Relaxed structures: Fm-3m NbN(100) on Cmcm TaB(001)

9 cells of NbN(100) on 6 of TaB(001), with [011] along [1-10]; the film is strained by +0.8% and −3.4% in the plane and +0.7% along its normal. The learned potential PET-MAD placed the film on the substrate, for up to three pairs of terminations. DFT then relaxed up to 6 Å on each side of the interface, with the rest of the substrate held and the rest of the film rigid, and the same atoms of each slab alone.

The interface (48 B, 54 N, 54 Nb and 48 Ta atoms), relaxed in r2SCAN+rVV10:
204
Lattice="-3.2729 8.6635 0 -9.8186 0 0 0 0 38.4" pbc="T T F"
Ta -9.818 1.196 6.966
Ta -6.546 1.196 6.966
Ta -3.273 1.196 6.966
B -9.817 3.909 7.022
B -6.545 3.909 7.022
B -3.272 3.909 7.022
Ta -11.455 5.528 6.966
Ta -8.182 5.528 6.966
Ta -4.909 5.528 6.966
B -11.454 8.241 7.022
B -8.181 8.241 7.022
B -4.908 8.241 7.022
B -8.183 0.549 8.534
B -4.91 0.549 8.534
B -1.637 0.549 8.534
Ta -8.181 3.066 8.456
Ta -4.908 3.066 8.456
Ta -1.636 3.066 8.456
B -9.819 4.881 8.534
B -6.546 4.881 8.534
B -3.273 4.881 8.534
Ta -9.818 7.398 8.456
Ta -6.545 7.398 8.456
Ta -3.272 7.398 8.456
Ta -9.819 1.261 10.081
Ta -6.546 1.261 10.081
Ta -3.273 1.261 10.081
B -9.819 3.812 10.089
B -6.546 3.812 10.089
B -3.273 3.812 10.089
Ta -11.455 5.593 10.081
Ta -8.183 5.593 10.081
Ta -4.91 5.593 10.081
B -11.455 8.144 10.089
B -8.182 8.144 10.089
B -4.91 8.144 10.089
B -8.182 0.522 11.654
B -4.909 0.522 11.654
B -1.636 0.522 11.654
Ta -8.182 3.071 11.654
Ta -4.909 3.071 11.654
Ta -1.636 3.071 11.654
B -9.819 4.854 11.654
B -6.546 4.854 11.654
B -3.273 4.854 11.654
Ta -9.819 7.402 11.654
Ta -6.546 7.402 11.654
Ta -3.273 7.402 11.654
Ta -9.827 1.259 13.232
Ta -6.548 1.262 13.225
Ta -3.273 1.267 13.228
B -9.82 3.821 13.227
B -6.552 3.814 13.235
B -3.274 3.818 13.227
Ta -11.459 5.597 13.222
Ta -8.184 5.594 13.234
Ta -4.918 5.591 13.237
B -11.463 8.143 13.23
B -4.916 8.149 13.234
B -8.179 8.152 13.224
B -8.192 0.513 14.787
B -4.901 0.535 14.778
B -1.641 0.524 14.809
Ta -8.19 3.077 14.811
Ta -4.91 3.083 14.803
Ta -1.628 3.091 14.807
B -9.81 4.863 14.789
B -6.551 4.853 14.817
B -3.281 4.865 14.791
Ta -9.811 7.411 14.8
Ta -6.544 7.413 14.821
Ta -3.29 7.402 14.813
Ta -9.833 1.245 16.417
Ta -6.556 1.266 16.37
Ta -3.243 1.29 16.396
B -9.811 3.797 16.386
B -6.565 3.756 16.388
B -3.269 3.802 16.36
Ta -11.435 5.617 16.364
Ta -8.16 5.582 16.442
B -11.464 8.108 16.354
B -8.182 8.146 16.354
B -4.916 8.123 16.413
Ta -4.96 5.596 16.455
B -8.201 0.426 17.828
B -4.929 0.577 17.77
B -9.811 4.886 17.841
B -3.25 4.853 17.793
B -6.595 4.688 17.925
B -1.627 0.519 17.953
Ta -8.184 2.939 18.001
Ta -4.884 3.061 17.994
Ta -1.614 3.193 18.015
Ta -3.244 7.321 18.021
Ta -9.798 7.457 17.967
Ta -6.605 7.591 18.035
Nb -5.893 0.974 19.77
Nb -10.867 5.616 19.773
Nb -3.904 4.802 19.927
Nb -2.793 1.656 19.954
N -7.759 2.039 20.055
N -9.885 7.585 20.112
Nb -8.587 0.04 20.219
N -4.736 2.766 20.186
N -1.923 3.689 20.207
Nb -6.668 3.853 20.218
N -2.915 6.704 20.195
Nb -4.915 7.685 20.223
N -7.029 8.498 20.223
Nb -9.726 2.827 20.439
N -8.837 4.736 20.391
Nb -7.938 6.58 20.38
N -0.796 0.919 20.521
N -5.795 5.738 20.494
N -5.783 0.928 22.177
N -10.856 5.718 22.17
Nb -7.796 1.842 22.299
N -3.848 4.69 22.263
Nb -9.758 7.546 22.338
N -2.755 1.796 22.357
N -11.776 8.5 22.447
Nb -4.761 2.77 22.512
N -6.804 3.768 22.512
Nb -1.938 3.798 22.481
Nb -8.868 4.783 22.52
Nb -3.006 6.667 22.461
N -5.028 7.661 22.506
Nb -7.099 8.597 22.469
Nb -0.653 0.84 22.621
N -9.781 2.851 22.604
Nb -5.714 5.649 22.603
N -7.737 6.59 22.562
Nb -10.727 5.651 24.401
Nb -5.561 0.83 24.468
N -7.577 1.722 24.555
Nb -3.874 4.747 24.562
N -9.951 7.648 24.613
Nb -2.943 1.887 24.651
N -4.934 2.879 24.726
N -1.825 3.729 24.705
N -8.814 4.819 24.739
N -2.795 6.569 24.699
Nb -4.78 7.522 24.711
N -6.779 8.537 24.666
Nb -11.959 8.598 24.706
N -0.907 0.951 24.767
Nb -9.527 2.773 24.758
Nb -6.952 3.727 24.752
N -5.936 5.682 24.759
Nb -7.931 6.789 24.777
N -5.701 0.88 26.885
Nb -0.791 0.88 26.884
Nb -7.7 1.843 26.884
N -2.792 1.842 26.885
N -9.701 2.805 26.885
Nb -4.791 2.806 26.884
N -6.792 3.767 26.885
Nb -1.882 3.768 26.884
Nb -8.791 4.731 26.884
N -3.883 4.73 26.885
N -10.792 5.693 26.885
Nb -5.882 5.694 26.884
N -7.883 6.655 26.885
Nb -2.973 6.656 26.884
Nb -9.882 7.619 26.884
N -4.974 7.618 26.885
N -11.883 8.581 26.885
Nb -6.973 8.581 26.884
N -0.788 0.877 29.053
N -7.697 1.84 29.053
N -4.788 2.802 29.053
N -1.879 3.765 29.053
N -8.789 4.728 29.053
N -5.879 5.69 29.053
N -2.97 6.653 29.053
N -9.879 7.615 29.053
N -6.97 8.578 29.053
Nb -5.697 0.878 29.258
Nb -2.788 1.84 29.258
Nb -9.697 2.803 29.258
Nb -6.788 3.766 29.258
Nb -3.879 4.728 29.258
Nb -10.789 5.691 29.258
Nb -7.879 6.654 29.258
Nb -4.97 7.616 29.258
Nb -11.879 8.579 29.258
Nb -0.78 0.877 31.183
Nb -7.689 1.839 31.183
Nb -4.78 2.802 31.183
Nb -1.871 3.764 31.183
Nb -8.78 4.727 31.183
Nb -5.871 5.69 31.183
Nb -2.962 6.652 31.183
Nb -9.871 7.615 31.183
Nb -6.962 8.578 31.183
N -5.688 0.877 31.473
N -2.779 1.839 31.473
N -9.688 2.802 31.473
N -6.779 3.765 31.473
N -3.87 4.727 31.473
N -10.78 5.69 31.473
N -7.87 6.652 31.473
N -4.961 7.615 31.473
N -11.87 8.578 31.473

The strained slab of Fm-3m NbN(100) alone (54 N and 54 Nb atoms), relaxed in r2SCAN+rVV10:
108
Lattice="-3.2729 8.6635 0 -9.8186 0 0 0 0 25.6" pbc="T T F"
N -7.665 1.925 7.035
N -3.689 0.011 7.073
N -0.744 0.94 7.084
N -4.754 2.888 7.056
N -1.819 3.828 7.051
N -8.759 4.825 7.112
N -5.812 5.752 7.107
N -2.952 6.75 7.147
N -9.831 7.677 7.146
Nb -8.548 0.006 7.442
Nb -5.689 0.98 7.416
Nb -2.749 1.919 7.415
Nb -9.647 2.873 7.415
Nb -6.763 3.841 7.423
Nb -3.795 4.772 7.426
Nb -10.78 5.764 7.449
Nb -7.801 6.72 7.444
Nb -4.98 7.72 7.435
Nb -4.711 2.871 9.339
Nb -0.861 0.992 9.367
Nb -7.646 1.902 9.374
Nb -1.889 3.882 9.387
Nb -8.6 4.764 9.391
Nb -5.963 5.823 9.416
Nb -2.781 6.681 9.428
Nb -10.006 7.744 9.421
Nb -6.849 8.606 9.399
N -5.619 0.922 9.511
N -9.674 2.896 9.51
N -3.914 4.861 9.521
N -7.975 6.805 9.542
N -4.827 7.63 9.531
N -8.708 0.063 9.559
N -2.787 1.939 9.553
N -6.653 3.791 9.552
N -10.602 5.694 9.555
N -0.874 1.016 11.621
N -4.72 2.871 11.6
N -8.609 4.73 11.637
N -7.643 1.899 11.653
N -1.871 3.877 11.665
N -5.941 5.837 11.664
N -2.795 6.661 11.668
N -9.99 7.776 11.662
N -6.862 8.596 11.655
Nb -8.754 0.043 11.806
Nb -5.6 0.915 11.807
Nb -2.828 1.935 11.816
Nb -9.661 2.882 11.813
Nb -6.621 3.808 11.812
Nb -3.93 4.868 11.801
Nb -10.564 5.728 11.798
Nb -8.005 6.777 11.791
Nb -4.795 7.643 11.792
N -5.666 0.96 13.928
Nb -0.756 0.961 13.928
Nb -7.665 1.923 13.928
N -2.757 1.923 13.928
N -9.666 2.885 13.928
Nb -4.756 2.886 13.928
N -6.757 3.848 13.928
Nb -1.847 3.849 13.928
Nb -8.756 4.811 13.928
N -3.848 4.81 13.928
N -10.757 5.773 13.928
Nb -5.847 5.774 13.928
N -7.848 6.736 13.928
Nb -2.938 6.737 13.928
Nb -9.847 7.699 13.928
N -4.939 7.698 13.928
N -11.848 8.661 13.928
Nb -6.938 8.662 13.928
N -0.753 0.958 16.096
N -7.662 1.92 16.096
N -4.753 2.883 16.096
N -1.844 3.845 16.096
N -8.753 4.808 16.096
N -5.844 5.771 16.096
N -2.935 6.733 16.096
N -9.844 7.696 16.096
N -6.935 8.659 16.096
Nb -5.662 0.958 16.302
Nb -2.753 1.921 16.302
Nb -9.662 2.883 16.302
Nb -6.753 3.846 16.302
Nb -3.844 4.809 16.302
Nb -10.753 5.771 16.302
Nb -7.844 6.734 16.302
Nb -4.935 7.696 16.302
Nb -11.844 8.659 16.302
Nb -0.744 0.957 18.226
Nb -7.654 1.92 18.226
Nb -4.745 2.882 18.226
Nb -1.835 3.845 18.226
Nb -8.745 4.808 18.226
Nb -5.836 5.77 18.226
Nb -2.926 6.733 18.226
Nb -9.836 7.695 18.226
Nb -6.926 8.658 18.226
N -5.653 0.957 18.517
N -2.744 1.92 18.517
N -9.653 2.882 18.517
N -6.744 3.845 18.517
N -3.835 4.808 18.517
N -10.744 5.77 18.517
N -7.835 6.733 18.517
N -4.926 7.696 18.517
N -11.835 8.658 18.517
